Relaxed structures: amorphous SiO2/HfO2 with an oxide layer of 50% Cs and 50% V

Each slab has the added oxide between SiO2 below and HfO2 above. Learned potentials melted, quenched and relaxed it. DFT then relaxed only its middle, for up to 12 steps.

A slab (Cs4Hf24O108Si24V4), relaxed in r2SCAN:
164
Lattice="10.5 0 0 0 10.5 0 0 0 30" pbc="T T F"
O 7.074 5.351 5.142
O 8.519 3.264 5.213
O 4.987 6.878 5.302
O 9.658 9.838 5.334
O 0.181 1.954 5.482
O 0.359 4.674 5.494
O 10.15 7.222 5.505
O 5.812 2.971 5.58
O 3.707 4.437 5.617
O 2.232 6.563 5.572
O 7.643 7.976 5.583
Si 7.146 3.866 5.811
Si 6.57 6.749 5.793
Si 9.993 3.36 5.905
Si 3.713 6.039 5.965
Si 9.18 8.419 6.01
Si 0.029 0.477 6.133
Si 0.732 6.16 6.074
O 3.584 1.677 6.225
Si 4.358 3.107 6.314
O 1.559 10.446 6.342
Si 2.772 0.63 7.184
O 7.267 3.893 7.435
O 6.54 6.491 7.381
O 9.819 3.483 7.516
O 9.779 0.637 7.578
O 3.912 6.239 7.569
O 9.44 8.628 7.629
O 0.684 6.24 7.704
O 3.672 9.899 7.785
O 4.418 3.445 7.884
O 2.139 1.494 8.412
Si 8.556 4.02 8.39
Si 5.299 6.483 8.393
O 8.817 5.601 8.713
Si 9.726 9.904 8.654
O 5.296 7.995 8.949
Si 10.299 6.194 9.058
Si 4.155 9.124 9.129
Si 4.444 3.953 9.398
O 5.419 5.276 9.476
O 8.436 10.027 9.619
O 0.611 10.192 9.552
O 8.321 3.096 9.692
Si 1.372 1.15 9.803
O 10.301 7.615 9.877
O 2.98 8.313 9.93
O 3.022 4.441 10.062
O 4.801 10.23 10.103
O 0.201 2.161 10.231
O 0.344 5.138 10.162
O 4.865 2.659 10.284
Si 9.263 2.518 10.879
O 2.528 1.327 10.956
Si 8.279 10.145 11.239
Si 3.906 2.087 11.48
Si 2.995 7.887 11.507
Si 10.394 7.884 11.507
O 8.636 1.203 11.609
Si 2.859 4.761 11.665
O 6.773 9.763 11.719
Si 5.166 10.041 11.684
Si 10.461 5.008 11.76
O 3.383 6.32 11.839
O 9.367 9.087 11.837
O 9.479 3.732 11.938
O 1.446 8.147 11.981
O 9.883 6.478 12.185
O 4.185 8.806 12.204
O 4.714 0.966 12.341
O 3.587 3.449 12.356
O 1.417 4.721 12.392
Cs 7.228 6.962 14.174
O 6.504 9.966 14.544
O 6.603 3.952 14.552
O 9.604 4.816 14.561
O 9.521 9.175 14.606
Cs 9.523 1.744 15.275
Cs 3.074 1.714 15.801
Cs 2.774 6.939 15.822
O 6.424 1.716 15.949
O 9.814 6.982 15.988
V 6.429 3.529 16.102
V 9.74 5.202 16.136
V 6.413 10.421 16.1
V 9.731 8.768 16.164
O 4.901 4.191 16.496
O 0.743 4.492 16.526
O 0.742 9.492 16.508
O 4.885 9.798 16.542
O 8.091 4.368 16.643
O 8.059 9.633 16.655
O 2.805 3.109 18.33
O 6.4 3.092 18.294
O 2.834 8.363 18.333
O 9.743 8.352 18.289
O 2.794 0.362 18.401
O 6.388 0.37 18.382
O 9.823 3.114 18.442
O 2.842 5.606 18.396
O 9.754 5.618 18.356
O 9.823 0.344 18.501
O 6.318 5.577 18.52
O 6.315 8.377 18.464
Hf 1.086 4.271 18.712
Hf 4.575 4.319 18.696
Hf 4.561 9.529 18.718
Hf 1.079 9.576 18.703
Hf 8.073 4.291 18.817
Hf 8.053 9.545 18.825
Hf 2.828 1.713 19.916
Hf 6.339 1.706 19.915
Hf 2.813 6.96 19.913
Hf 9.804 6.951 19.911
Hf 9.837 1.719 19.957
Hf 6.3 6.97 19.955
O 4.602 2.84 20.1
O 1.036 8.088 20.099
O 1.104 2.835 20.18
O 8.051 2.827 20.23
O 4.531 8.083 20.184
O 8.097 8.073 20.229
O 4.592 0.31 20.344
O 1.041 5.556 20.336
O 1.101 0.309 20.38
O 8.042 0.324 20.415
O 4.529 5.558 20.377
O 8.115 5.57 20.409
O 2.817 1.46 22.062
O 6.322 1.456 22.062
O 9.82 1.459 22.065
O 2.817 6.71 22.064
O 6.322 6.707 22.059
O 9.823 6.708 22.059
O 2.821 4.181 22.259
O 6.32 4.179 22.252
O 9.821 4.179 22.261
O 2.819 9.432 22.261
O 6.321 9.428 22.255
O 9.82 9.431 22.256
Hf 1.069 0.046 22.548
Hf 4.571 0.044 22.544
Hf 8.071 0.046 22.546
Hf 1.071 5.296 22.547
Hf 4.571 5.295 22.543
Hf 8.071 5.294 22.542
Hf 2.82 2.708 23.648
Hf 6.32 2.709 23.645
Hf 2.819 7.959 23.649
Hf 6.321 7.957 23.645
Hf 9.819 7.957 23.645
Hf 9.82 2.708 23.651
O 1.07 1.414 24.023
O 4.57 1.412 24.017
O 8.071 1.413 24.021
O 1.068 6.663 24.022
O 4.572 6.661 24.018
O 8.072 6.663 24.015
O 1.071 3.856 24.075
O 4.571 3.854 24.07
O 8.067 3.856 24.072
O 1.067 9.106 24.073
O 4.571 9.103 24.072
O 8.069 9.105 24.072

A slab (Cs4Hf24O108Si24V4), relaxed in r2SCAN:
164
Lattice="10.5 0 0 0 10.5 0 0 0 30" pbc="T T F"
O 1.726 0.815 5.201
O 8.563 4.352 5.255
O 8.873 7.211 5.334
O 9.904 9.843 5.322
O 4.494 1.259 5.4
O 7.326 1.817 5.525
O 9.898 2.016 5.559
O 2.766 3.223 5.582
O 5.592 3.574 5.806
Si 0.227 0.651 5.863
Si 2.967 1.622 5.893
Si 8.563 2.838 5.94
Si 8.208 5.837 5.911
O 6.58 5.995 5.863
Si 5.797 2.002 6.068
O 1.761 5.754 6.087
Si 9.53 8.482 6.15
Si 2.728 4.519 6.536
Si 5.654 4.928 6.672
O 0.451 7.987 6.704
O 4.114 5.325 6.797
Si 1.43 6.865 7.238
O 8.553 8.902 7.363
O 0.432 0.506 7.479
O 2.876 1.287 7.487
O 8.64 5.703 7.481
O 5.712 1.647 7.639
O 8.455 3.114 7.554
O 2.737 7.598 7.868
O 2.188 3.916 7.951
O 6.353 4.644 8.118
Si 7.969 4.474 8.328
Si 1.719 0.686 8.462
O 0.811 6.047 8.49
O 6.681 10.021 8.781
Si 8.082 9.222 8.861
Si 5.956 0.946 9.072
O 2.218 9.788 9.104
Si 1.694 4.856 9.179
Si 2.767 8.293 9.369
O 7.933 7.771 9.598
O 1.285 1.655 9.698
O 4.511 0.759 9.823
O 8.542 4.512 9.797
O 9.116 10.081 9.754
O 3.034 5.422 10.01
O 4.267 8.309 10.034
O 6.804 1.814 10.173
O 1.828 7.59 10.542
O 0.853 4.857 10.618
Si 1.932 6.048 11.106
Si 7.909 7.671 11.214
Si 1.16 1.228 11.283
Si 8.11 4.648 11.337
Si 9.568 9.974 11.324
Si 4.161 0.857 11.409
O 6.564 4.119 11.423
O 0.662 10.183 11.365
Si 4.918 8.488 11.514
Si 6.46 2.507 11.634
O 6.514 8.363 11.625
O 2.672 1.225 11.829
O 8.059 6.19 11.804
O 9.135 8.506 11.859
O 4.954 2.106 12.053
O 4.555 9.953 12.104
O 8.909 0.6 12.223
O 0.298 2.165 12.236
O 9.052 3.802 12.298
O 4.398 7.353 12.547
O 2.015 6.002 12.709
Si 9.135 2.163 12.829
O 7.368 2.17 12.894
V 3.139 6.999 13.729
Cs 2.533 3.274 14.108
O 2.478 8.342 14.28
O 9.374 2.226 14.452
Cs 7.176 4.719 14.703
O 3.675 6.035 15.002
Cs 5.468 9.834 16.325
Hf 9.445 2.083 16.412
O 0.449 0.418 16.515
O 1.146 2.821 16.541
O 5.821 6.367 16.527
Cs 0.461 8.004 16.454
V 4.278 6.082 16.944
O 8.168 0.807 17.137
O 8.779 3.816 17.128
O 3.689 4.43 17.177
O 3.427 7.574 17.216
V 1.378 1.451 17.468
O 2.975 0.728 17.645
O 10.284 1.761 18.538
O 4.503 6.015 18.893
O 9.707 6.11 18.917
O 1.672 9.059 18.933
O 4.562 2.281 19.029
Hf 8.452 4.374 19.014
O 7.194 6.007 19.009
O 7.068 9.35 19.02
O 9.58 9.302 18.976
Hf 8.458 0.541 19.139
O 2.134 2.436 19.117
O 1.999 5.91 19.065
O 7.511 2.487 19.184
Hf 3.286 4.241 19.222
O 4.207 9.731 19.186
Hf 3.147 7.761 19.296
V 3.505 0.904 19.506
Hf 8.474 7.677 19.48
O 9.986 4.013 20.322
Hf 0.62 2.342 20.505
Hf 6.031 2.504 20.544
Hf 0.601 5.883 20.491
Hf 5.843 5.967 20.528
Hf 0.539 9.35 20.496
O 4.737 4.207 20.64
Hf 5.784 9.484 20.569
O 9.972 0.668 20.742
O 4.7 7.73 20.694
O 2.134 0.643 20.808
O 7.215 0.642 20.934
O 4.704 0.809 20.897
O 9.917 7.641 20.895
O 1.963 4.174 20.97
O 7.242 4.273 20.969
O 1.961 7.629 21.016
O 7.197 7.684 21.037
O 0.853 2.426 22.639
O 6.102 2.426 22.645
O 0.851 5.928 22.64
O 6.1 5.929 22.645
O 0.85 9.426 22.64
O 6.099 9.427 22.645
O 3.381 2.427 22.838
O 8.63 2.428 22.842
O 3.379 5.927 22.839
O 8.628 5.93 22.843
O 3.378 9.427 22.839
O 8.627 9.428 22.842
Hf 2.267 0.677 23.123
Hf 7.516 0.678 23.13
Hf 2.268 4.175 23.123
Hf 7.518 4.178 23.129
Hf 2.266 7.677 23.123
Hf 7.514 7.678 23.132
Hf 4.853 2.426 24.229
Hf 10.105 2.427 24.227
Hf 4.851 5.926 24.229
Hf 10.104 5.928 24.226
Hf 4.85 9.427 24.23
Hf 10.103 9.427 24.226
O 0.898 0.678 24.594
O 6.147 0.676 24.602
O 0.899 4.175 24.594
O 6.148 4.176 24.599
O 0.898 7.678 24.597
O 6.146 7.677 24.604
O 3.706 0.678 24.652
O 8.958 0.678 24.655
O 3.707 4.177 24.653
O 8.96 4.18 24.654
O 3.706 7.677 24.651
O 8.959 7.679 24.655

A slab (Cs4Hf24O108Si24V4), relaxed in r2SCAN:
164
Lattice="10.5 0 0 0 10.5 0 0 0 30" pbc="T T F"
O 9.453 1.031 5.201
O 2.692 1.472 5.214
O 0.976 9.902 5.193
O 3.265 4.152 5.436
O 9.105 8.671 5.4
O 3.424 9.337 5.386
O 4.354 6.725 5.459
O 8.498 3.562 5.583
Si 9.963 10.041 5.713
O 0.69 3.065 5.831
Si 2.359 10.477 5.808
O 5.934 4.643 5.871
O 8.193 6.123 5.927
Si 9.647 2.476 5.996
Si 2.338 2.895 5.964
Si 4.397 5.188 6.074
Si 4.208 8.184 6.206
Si 7.524 4.675 6.311
Si 8.807 7.499 6.533
O 5.645 8.907 6.485
O 9.979 10.101 7.335
O 2.252 0.192 7.44
O 10.143 7.243 7.396
O 2.799 2.696 7.52
O 9.347 2.107 7.559
O 3.961 5.355 7.642
O 3.351 7.867 7.559
O 7.769 8.031 7.64
O 7.481 0.161 7.687
Si 6.704 9.219 7.67
O 7.533 4.379 7.897
Si 9.003 0.622 8.116
Si 2.952 1.328 8.385
Si 3.072 6.487 8.395
O 1.5 6.109 8.528
O 4.458 0.77 8.649
Si 0.048 6.846 8.915
O 5.952 8.991 9.104
Si 7.87 5.138 9.291
O 9.345 5.739 9.289
O 6.58 6.127 9.552
O 9.178 0.34 9.681
O 2.24 1.566 9.84
O 3.823 6.612 9.824
O 0.193 7.909 10.031
Si 5.173 1.028 10.147
O 6.79 1.187 10.159
O 10.38 2.725 10.482
Si 5.258 6.283 10.48
O 7.809 4.087 10.551
Si 5.934 8.99 10.718
Si 8.021 0.319 10.792
O 4.679 2.351 10.947
Si 1.447 2.473 10.909
O 4.864 10.198 11.063
O 5.107 4.94 11.338
O 7.404 9.414 11.276
O 5.508 7.607 11.404
O 2.148 3.811 11.451
Cs 1.966 8.546 11.849
Si 9.879 2.135 11.942
Si 5.078 3.5 12.028
O 8.753 0.991 12.068
Si 7.87 4.135 12.146
O 0.921 1.635 12.297
O 6.563 3.296 12.698
O 9.198 3.378 12.735
O 7.903 5.637 12.751
Si 2.59 4.437 12.924
O 2.725 5.972 13.025
O 3.97 3.519 13.218
O 1.58 3.894 14.143
O 9.124 7.668 14.088
Si 8.394 6.214 14.18
O 9.421 5.125 14.803
O 5.214 9.301 14.855
O 10.442 9.892 14.999
Cs 2.654 1.085 15.096
V 0.198 3.974 15.237
O 7.092 6.366 15.155
O 10.171 2.456 15.41
V 9.337 8.82 15.435
Cs 7.276 2.46 15.624
Cs 3.003 6.832 15.673
O 7.77 9.617 15.819
V 6.029 9.459 16.221
O 5.405 0.471 16.82
O 0.694 4.475 16.783
O 9.967 7.959 16.781
O 5.661 4.775 16.887
V 6.777 6.044 16.891
O 5.767 7.801 16.998
O 8.249 5.508 17.399
O 9.212 2.594 18.583
O 3.949 2.681 18.586
O 3.832 6.199 18.638
O 3.93 9.609 18.648
O 1.2 9.787 18.634
O 1.215 2.567 18.687
O 6.429 2.666 18.691
Hf 0.028 4.251 18.747
O 9.191 9.847 18.678
O 0.837 6.245 18.76
O 6.351 6.228 18.828
Hf 10.46 8.154 18.782
O 6.438 9.634 18.759
Hf 5.147 0.911 18.907
Hf 5.059 4.378 18.962
Hf 10.362 0.959 19.121
Hf 5.072 7.95 19.084
O 8.87 7.748 19.985
Hf 7.792 2.706 20.133
O 8.92 4.59 20.058
Hf 2.421 6.191 20.146
Hf 2.584 2.663 20.183
Hf 2.55 9.68 20.188
Hf 7.788 9.702 20.181
Hf 7.712 6.152 20.291
O 3.683 0.921 20.39
O 3.628 4.441 20.421
O 8.921 0.987 20.545
O 3.608 7.901 20.511
O 6.408 0.926 20.603
O 1.118 4.377 20.55
O 6.378 4.404 20.641
O 1.097 8.026 20.601
O 1.149 0.921 20.689
O 6.394 7.947 20.705
O 2.281 2.687 22.315
O 7.531 2.686 22.316
O 2.28 6.181 22.313
O 7.53 6.183 22.318
O 2.279 9.686 22.31
O 7.528 9.684 22.315
O 5.002 2.682 22.504
O 10.253 2.689 22.511
O 5.002 6.179 22.509
O 10.251 6.185 22.509
O 5.001 9.68 22.507
O 10.251 9.686 22.511
Hf 0.867 0.937 22.797
Hf 6.118 0.932 22.797
Hf 0.87 4.437 22.799
Hf 6.12 4.431 22.797
Hf 0.865 7.935 22.794
Hf 6.116 7.931 22.798
Hf 3.535 2.68 23.898
Hf 8.783 2.686 23.902
Hf 3.531 6.178 23.898
Hf 8.783 6.183 23.902
Hf 3.529 9.68 23.896
Hf 8.78 9.684 23.901
O 2.237 0.932 24.27
O 4.679 0.931 24.32
O 7.486 0.934 24.273
O 9.928 0.936 24.322
O 2.239 4.435 24.274
O 4.681 4.427 24.323
O 7.489 4.434 24.274
O 9.931 4.437 24.327
O 2.235 7.936 24.266
O 4.676 7.929 24.322
O 7.485 7.937 24.273
O 9.927 7.933 24.323

A slab (Cs4Hf24O108Si24V4), relaxed in r2SCAN:
164
Lattice="10.5 0 0 0 10.5 0 0 0 30" pbc="T T F"
O 9.097 1.572 5.075
O 8.231 4.339 5.163
O 7.171 6.848 5.165
O 8.261 9.441 5.22
O 0.413 10.182 5.464
Si 9.341 0.075 5.726
O 5.529 4.785 5.835
Si 7.1 5.345 5.845
O 3.192 10.084 5.816
Si 8.939 3.014 5.867
Si 7.196 8.347 5.853
O 5.653 8.899 5.87
O 5.599 0.946 6.049
O 2.897 3.779 6.288
O 10.487 3.394 6.377
Si 4.717 10.113 6.436
Si 1.708 10.411 6.447
O 1.726 1.472 6.886
O 7.702 2.66 6.89
Si 4.393 4.19 6.893
Si 1.526 3.075 6.951
Si 6.295 1.896 7.187
O 9.164 0.213 7.343
O 7.541 5.536 7.405
O 7.702 8.119 7.382
O 5.116 2.912 7.589
O 1.435 9.415 7.704
O 4.487 10.1 8.045
O 4.138 5.215 8.126
Si 7.386 6.855 8.348
O 6.744 0.899 8.379
O 1.603 3.578 8.485
Si 8.28 0.438 8.664
O 5.848 6.997 8.847
Si 1.561 9.664 9.295
Si 4.897 5.829 9.412
O 9.041 1.609 9.455
O 1.412 0.765 9.578
O 8.429 6.637 9.564
Si 4.349 10.157 9.647
O 8.088 9.721 9.741
O 3.014 9.241 9.89
Si 1.166 3.952 9.992
O 0.454 8.837 10.131
O 3.947 1.158 10.165
O 5.837 4.717 10.155
O 1.476 5.493 10.332
O 10.127 3.695 10.404
O 3.845 6.584 10.364
O 5.579 9.698 10.53
Si 2.44 1.446 10.657
Si 9.177 2.44 10.817
O 2.168 3.014 10.86
Si 7.095 9.453 11.027
O 7.687 2.965 11.246
Si 8.267 6.784 11.177
Si 2.561 6.233 11.276
O 7.121 7.876 11.409
Si 6.693 4.235 11.465
Si 0.412 8.313 11.664
O 9.667 7.284 11.848
O 9.947 1.533 11.934
O 7.724 5.433 11.885
O 1.792 7.492 11.977
O 2.066 0.733 12.058
O 7.572 10.208 12.349
O 3.144 5.255 12.395
O 5.544 3.903 12.577
Si 0.574 0.678 12.73
O 0.241 9.558 12.728
Si 4.206 4.482 13.316
O 0.733 4.018 13.404
O 3.334 3.293 14.041
O 0.875 1.372 14.18
V 7.189 10.145 14.177
O 5.573 10.357 14.273
V 1.549 3.063 14.373
O 4.751 5.601 14.354
O 7.894 0.965 14.825
Cs 10.13 6.994 15.169
O 7.571 8.775 15.293
Cs 3.118 9.476 15.592
O 1.249 3.636 15.947
V 4.448 5.969 16.066
Cs 5.589 1.999 16.151
O 2.784 6.273 16.419
O 5.539 7.087 16.677
O 4.562 4.533 16.871
O 0.473 9.505 16.886
Hf 7.114 8.515 17.261
Cs 9.238 2.449 17.462
Hf 2.412 4.401 17.542
O 5.502 9.775 17.491
O 8.601 7.179 17.791
O 3.152 2.671 18.014
O 8.544 9.876 17.965
V 10.248 9.66 18.334
O 0.832 4.931 18.781
O 0.404 0.591 19.078
O 8.496 4.66 19.089
Hf 9.618 6.216 19.231
O 5.861 1.298 19.277
O 3.31 4.915 19.277
O 6.115 8.008 19.256
O 0.304 8.177 19.26
Hf 4.797 9.898 19.357
O 5.711 4.608 19.47
Hf 4.468 2.869 19.647
O 3.426 8.295 19.582
O 3.316 0.646 19.852
Hf 4.568 6.464 19.87
Hf 1.602 1.225 20.735
O 8.255 2.716 20.733
Hf 7.303 4.497 20.701
O 8.261 9.925 20.741
Hf 1.794 4.639 20.793
O 8.355 6.548 20.774
Hf 1.735 8.021 20.791
Hf 7.171 1.149 20.867
O 2.996 2.952 20.948
Hf 7.276 8.24 20.922
O 0.5 6.336 21.139
O 0.563 2.958 21.219
O 3.039 6.379 21.191
O 5.697 9.817 21.229
O 5.763 2.846 21.335
O 1.012 9.852 21.334
O 5.827 6.457 21.351
O 1.713 1.131 22.925
O 6.965 1.139 22.931
O 1.715 4.635 22.926
O 6.965 4.629 22.931
O 1.714 8.133 22.93
O 6.964 8.133 22.93
O 4.437 1.135 23.121
O 9.686 1.133 23.12
O 4.437 4.632 23.124
O 9.687 4.635 23.122
O 4.438 8.133 23.125
O 9.686 8.134 23.124
Hf 0.301 2.884 23.407
Hf 5.554 2.883 23.417
Hf 0.302 6.384 23.412
Hf 5.551 6.382 23.414
Hf 0.302 9.884 23.41
Hf 5.552 9.885 23.412
Hf 2.965 1.132 24.51
Hf 8.217 1.133 24.515
Hf 2.965 4.631 24.513
Hf 8.217 4.632 24.515
Hf 2.966 8.132 24.514
Hf 8.216 8.133 24.514
O 1.671 2.884 24.88
O 4.112 2.881 24.939
O 6.922 2.886 24.894
O 9.365 2.882 24.936
O 1.671 6.384 24.887
O 4.113 6.382 24.939
O 6.922 6.385 24.887
O 9.364 6.383 24.938
O 1.671 9.887 24.885
O 4.112 9.883 24.936
O 6.922 9.887 24.885
O 9.364 9.883 24.938

A slab (Cs4Hf24O108Si24V4), relaxed in r2SCAN:
164
Lattice="10.5 0 0 0 10.5 0 0 0 31" pbc="T T F"
O 8.393 4.509 5.509
O 8.244 7.063 5.499
O 7.973 9.884 5.584
O 0.347 5.81 5.72
O 7.394 2.097 5.851
O 5.726 4.216 5.984
O 3.001 4.612 6.013
Si 9.213 5.822 6.035
O 9.852 1.128 6.187
Si 7.237 3.66 6.288
Si 8.273 8.459 6.341
Si 8.248 0.815 6.36
O 0.649 3.451 6.431
Si 1.443 4.853 6.524
O 4.195 2.248 6.62
Si 4.308 3.884 6.707
O 9.821 8.393 6.777
Si 0.405 1.994 7.068
O 1.873 1.411 7.318
O 1.326 9.439 7.587
Si 3.43 1.327 7.708
O 9.158 5.789 7.662
O 7.431 8.527 7.756
O 3.8 10.243 7.812
O 7.784 0.582 7.914
O 7.485 3.846 7.901
O 1.698 5.361 8.054
Si 0.031 8.687 8.18
O 4.382 4.26 8.311
O 3.086 7.684 8.375
Si 2.68 9.255 8.435
O 10.147 2.132 8.463
Si 8.338 4.94 8.759
Si 7.905 9.722 8.794
Si 1.965 6.646 8.993
O 0.535 7.417 9.05
O 9.495 9.501 9.124
O 3.798 1.893 9.18
O 7.352 5.965 9.629
Si 4.326 3.35 9.654
O 9.274 4.08 9.831
O 6.818 9.807 9.908
Si 9.873 2.535 10.03
O 2.552 9.62 9.997
O 5.763 3.329 10.405
O 2.291 6.357 10.51
O 3.289 3.927 10.739
O 8.779 1.591 10.816
O 4.869 6.621 10.852
O 0.714 2.284 10.961
Si 6.497 6.391 10.972
Si 6.478 9.402 11.408
Si 3.307 9.751 11.427
O 4.919 9.755 11.533
Si 3.407 6.784 11.593
O 6.957 7.843 11.598
O 2.794 0.695 11.917
Si 6.133 3.675 11.966
O 6.755 5.181 12.019
O 3.023 8.28 12.14
Si 8.097 1.329 12.297
Si 1.586 1.764 12.275
O 7.343 10.374 12.337
Si 3.336 4.096 12.367
O 7.089 2.557 12.536
O 3.183 5.668 12.736
O 2.217 3.114 12.944
O 4.793 3.616 12.867
Cs 10.184 7.452 13.096
O 0.899 0.969 13.453
O 8.975 1.301 13.601
O 9.917 4.585 14.443
Si 10.185 0.682 14.525
O 10.126 9.633 14.905
O 4.078 6.082 15.509
O 1.292 6.392 15.452
V 10.359 5.333 15.82
O 10.236 1.397 15.937
Cs 5.831 8.662 15.861
Cs 2.676 2.389 16.448
O 9.048 6.213 16.421
V 2.805 6.481 16.421
Cs 7.857 3.071 16.922
O 8.4 8.889 16.965
O 0.303 4.245 17.081
O 3.111 8.094 17.076
Hf 10.002 10.037 17.123
O 1.568 10.397 17.483
O 2.614 5.367 17.658
O 4.201 10.443 17.834
O 6.621 6.756 17.937
V 2.89 9.541 18.108
Hf 8.649 7.389 18.21
O 9.159 0.829 18.337
O 0.018 8.292 18.379
O 5.819 4.338 18.716
Hf 0.987 4.758 18.958
V 6.053 5.907 19.305
O 2.507 3.318 19.396
O 9.655 5.673 19.407
O 0.135 3.037 19.749
O 7.82 8.318 19.735
O 2.667 9.188 19.829
O 5.262 2.063 19.981
O 4.433 6.02 20.026
Hf 4.342 3.81 20.137
O 1.655 6.387 20.108
Hf 9.356 1.414 20.207
Hf 0.661 8.214 20.406
O 7.191 5.809 20.531
O 10.042 9.878 20.543
O 8.141 3.118 20.835
O 7.812 0.558 21.277
Hf 1.611 2.789 21.284
Hf 8.967 4.949 21.287
O 2.625 1.064 21.444
Hf 6.394 2.093 21.545
Hf 8.292 9.032 21.46
O 2.864 4.402 21.585
Hf 3.129 6.498 21.623
Hf 3.63 9.884 21.707
O 0.075 1.482 21.821
O 5.408 3.915 21.846
O 9.782 7.495 21.75
O 4.526 7.956 21.872
O 0.18 4.204 22.071
O 1.852 8.225 22.146
O 5.244 0.521 22.314
O 7.057 8.578 23.02
O 8.705 5.405 23.31
O 9.35 9.604 23.271
Hf 10.076 1.011 23.635
O 3.651 5.981 23.561
O 3.668 2.602 23.72
O 6.282 2.6 23.67
O 8.989 2.704 23.698
O 6.179 6.047 23.679
O 3.718 9.451 23.685
O 0.897 6.074 23.903
Hf 0.227 8.07 23.886
Hf 5.158 4.328 24.056
Hf 5.264 7.861 24.086
O 0.969 2.415 24.228
Hf 10.326 4.272 24.163
Hf 5.065 1.041 24.399
O 0.99 10.019 24.433
Hf 7.84 9.283 24.758
O 5.864 9.81 24.888
Hf 7.751 5.975 25.081
O 9.143 7.707 25.094
O 8.579 0.682 25.197
Hf 7.618 2.661 25.234
Hf 2.444 6.077 25.206
Hf 2.685 9.424 25.343
Hf 2.544 2.797 25.367
O 3.791 4.398 25.596
O 6.512 4.414 25.564
O 6.713 7.649 25.584
O 3.87 7.689 25.605
O 1.415 7.833 25.647
O 8.987 4.331 25.716
O 3.245 0.879 25.791
O 1.314 4.407 25.768
O 6.002 1.718 25.974

A slab (Cs4Hf24O108Si24V4), relaxed in r2SCAN:
164
Lattice="10.5 0 0 0 10.5 0 0 0 30" pbc="T T F"
O 4.413 2.258 5.139
O 3.94 5.146 5.189
O 2.058 3.404 5.328
O 4.41 7.723 5.443
O 5.436 10.142 5.53
O 2.868 0.084 5.6
O 1.858 6.798 5.598
O 9.622 7.086 5.647
Si 3.628 3.621 5.673
O 0.536 1.276 5.836
O 7.02 7.79 5.805
Si 4.308 0.776 5.888
Si 3.434 6.524 5.925
O 0.703 9.109 6.017
Si 5.616 8.594 6.094
O 10.113 3.799 6.168
Si 0.883 2.815 6.257
O 7.891 5.193 6.278
Si 0.564 7.515 6.275
Si 1.424 10.497 6.336
Si 8.194 6.815 6.398
Si 8.693 3.921 6.942
O 8.135 2.381 6.989
O 3.928 3.719 7.262
O 4.317 1.161 7.479
O 3.536 6.479 7.535
O 5.439 8.671 7.711
O 1.507 2.741 7.773
O 0.491 7.145 7.871
O 1.609 0.13 7.958
O 6.822 0.281 8.007
O 8.406 7.182 7.979
Si 4.563 2.6 8.216
Si 7.302 1.797 8.273
O 6.127 2.892 8.314
O 8.848 4.271 8.502
Si 1.221 1.483 8.76
O 10.121 1.447 8.948
Si 9.74 7.282 8.917
Si 6.03 9.64 8.861
Si 3.98 6.556 9.137
O 5.523 5.916 9.294
O 3.979 2.84 9.682
O 4.818 10.277 9.695
O 7.799 1.844 9.809
O 9.758 8.626 9.878
O 6.943 8.781 9.865
Si 9.03 4.606 10.046
O 3.099 5.366 9.986
O 9.789 6.046 10.025
O 3.964 7.919 9.986
O 1.834 1.469 10.219
Si 9.322 1.779 10.301
Si 3.707 4.047 10.717
O 7.563 4.718 10.691
Si 6.174 5.511 10.722
O 9.723 3.304 10.8
Si 4.12 9.57 11.009
O 9.439 0.503 11.277
Si 9.491 9.362 11.33
Si 6.715 8.383 11.422
O 5.076 4.545 11.48
Si 2.62 1.598 11.628
O 2.647 9.141 11.633
O 3.955 0.718 11.711
O 6.467 6.802 11.656
O 2.849 3.225 11.868
O 5.379 9.093 12.004
O 8.133 8.831 12.066
O 0.192 9.084 12.366
O 1.599 0.897 12.716
Si 1.617 9.747 12.725
Cs 3.48 6.559 13.476
Cs 5.674 2.051 14.071
O 2.045 9.198 14.181
O 8.956 8.663 15.629
O 8.699 0.894 15.927
V 2.197 9.684 15.899
O 3.417 0.327 16.012
Cs 1.03 2.945 16.005
O 3.151 5.778 16.218
O 4.117 3.092 16.319
O 0.665 10.34 16.419
V 9.42 9.897 16.534
O 2.403 8.261 16.7
O 6.49 5.367 16.817
O 8.245 3.312 16.876
O 10.241 5.724 16.856
Cs 5.982 8.428 16.92
O 6.304 1.382 17.105
V 7.912 1.756 17.314
Hf 4.61 4.875 17.353
Hf 1.589 6.306 17.385
Hf 8.368 5.388 17.618
Hf 4.126 1.7 17.732
O 8.706 9.827 18.076
O 2.086 4.72 18.423
O 3.824 9.929 18.361
O 2.322 1.802 18.52
O 8.186 7.076 18.595
O 4.618 6.383 18.725
O 4.791 3.429 18.769
O 8.513 1.723 18.994
O 1.372 7.123 19.194
O 5.178 1.089 19.523
O 8.639 4.687 19.487
O 5.734 8.909 19.923
V 4.362 9.969 19.905
O 1.199 10.098 19.905
Hf 8.745 10.274 20.174
Hf 1.582 1.601 20.366
O 0.298 3.299 20.402
Hf 1.667 4.848 20.355
Hf 8.618 6.634 20.47
Hf 4.87 7.089 20.516
O 9.593 8.497 20.603
Hf 4.898 2.687 20.687
Hf 8.66 2.902 20.695
Hf 1.281 8.356 20.694
O 3.373 8.629 20.734
O 2.937 3.317 20.796
O 6.763 3.331 20.925
O 7.233 0.512 21.082
O 3.383 0.759 21.103
O 10.02 1.01 21.064
O 10.454 5.949 21.126
O 3.245 5.973 21.135
O 6.724 6.297 21.074
O 5.05 2.049 22.723
O 8.551 2.048 22.723
O 1.549 2.051 22.725
O 1.549 7.301 22.733
O 5.049 7.299 22.728
O 8.554 7.298 22.731
O 1.551 4.775 22.925
O 5.05 4.775 22.924
O 8.553 4.773 22.923
O 1.552 10.024 22.922
O 5.052 10.023 22.92
O 8.555 10.022 22.923
Hf 3.302 0.638 23.208
Hf 6.804 0.636 23.207
Hf 10.303 0.638 23.21
Hf 3.301 5.889 23.216
Hf 6.802 5.887 23.214
Hf 10.302 5.889 23.217
Hf 1.551 3.301 24.311
Hf 5.051 3.299 24.309
Hf 8.552 3.299 24.309
Hf 1.552 8.554 24.315
Hf 5.052 8.552 24.312
Hf 8.554 8.551 24.314
O 3.304 2.007 24.679
O 6.801 2.007 24.677
O 10.299 2.006 24.682
O 3.3 4.447 24.739
O 6.801 4.447 24.737
O 10.302 4.447 24.739
O 3.307 7.258 24.688
O 6.799 7.259 24.683
O 10.3 7.256 24.691
O 3.301 9.7 24.735
O 6.803 9.7 24.735
O 10.304 9.698 24.738
